Relaxed structures: AlN/Al0.0625Ga0.9375N on AlN(0001)

Each layer is strained to the substrate's lattice, and an alloy is one quasirandom cell.

A superlattice of the two layers (Al25Ga23N48), relaxed in r2SCAN:
96
Lattice="6.204 0 0 -3.102 5.3728 0 0 0 30.5995" pbc="T T T"
N 3.102 1.79 0.649
N -1.55 4.478 0.649
N 1.55 4.478 0.649
N 0 1.791 0.653
Al 1.552 0.895 1.238
Al 4.653 0.895 1.238
Al 0 3.583 1.238
Al 3.102 3.582 1.235
N 1.551 0.895 3.125
N 4.653 0.895 3.125
N 0 3.582 3.125
N 3.102 3.582 3.123
Al 0 1.791 3.724
Al 3.102 1.791 3.724
Al -1.551 4.477 3.724
Al 1.551 4.477 3.724
N 0 1.791 5.609
N 3.102 1.791 5.609
N -1.551 4.477 5.609
N 1.551 4.477 5.609
Al 1.551 0.896 6.209
Al 4.653 0.896 6.209
Al 0 3.582 6.209
Al 3.102 3.582 6.209
N 1.551 0.896 8.094
N 4.653 0.896 8.094
N 0 3.582 8.094
N 3.102 3.582 8.094
Al 0 1.791 8.694
Al 3.102 1.791 8.693
Al -1.551 4.477 8.693
Al 1.551 4.477 8.693
N 0 1.791 10.579
N 3.102 1.791 10.578
N -1.551 4.477 10.578
N 1.551 4.477 10.578
Al 1.551 0.895 11.177
Al 4.653 0.895 11.177
Al 0 3.582 11.177
Al 3.102 3.582 11.177
N 1.551 0.895 13.062
N 4.653 0.895 13.062
N 0 3.582 13.062
N 3.102 3.582 13.061
Al 0 1.791 13.658
Al 3.102 1.791 13.657
Al -1.551 4.477 13.657
Al 1.551 4.477 13.657
N 0 1.791 15.54
N 3.102 1.791 15.54
N -1.551 4.477 15.54
N 1.551 4.477 15.54
Ga 1.551 0.895 16.219
Ga 4.653 0.895 16.219
Ga 0 3.582 16.219
Ga 3.102 3.582 16.22
N 1.551 0.895 18.167
N 4.653 0.895 18.167
N 0 3.582 18.167
N 3.102 3.582 18.171
Ga 0 1.791 18.833
Ga 3.102 1.789 18.837
Ga -1.55 4.478 18.837
Ga 1.55 4.478 18.837
N 0 1.791 20.78
N 3.102 1.788 20.789
N -1.548 4.479 20.789
N 1.548 4.479 20.789
Ga 3.102 3.582 21.447
Ga 1.548 0.897 21.459
Ga 4.656 0.897 21.459
Ga 0 3.578 21.459
N 1.517 0.915 23.415
N 4.687 0.915 23.415
N 0 3.542 23.415
N 3.102 3.582 23.392
Al 0 1.791 24.052
Ga 3.102 1.789 24.058
Ga -1.55 4.478 24.058
Ga 1.55 4.478 24.058
N 0 1.791 25.947
N 3.102 1.791 26.007
N -1.551 4.477 26.007
N 1.551 4.477 26.007
Ga 1.544 0.9 26.662
Ga 4.66 0.9 26.662
Ga 0 3.573 26.662
Ga 3.102 3.582 26.672
N 1.548 0.897 28.614
N 4.656 0.897 28.614
N 0 3.579 28.614
N 3.102 3.582 28.622
Ga 0 1.791 29.295
Ga 3.102 1.79 29.288
Ga -1.55 4.478 29.288
Ga 1.55 4.478 29.288
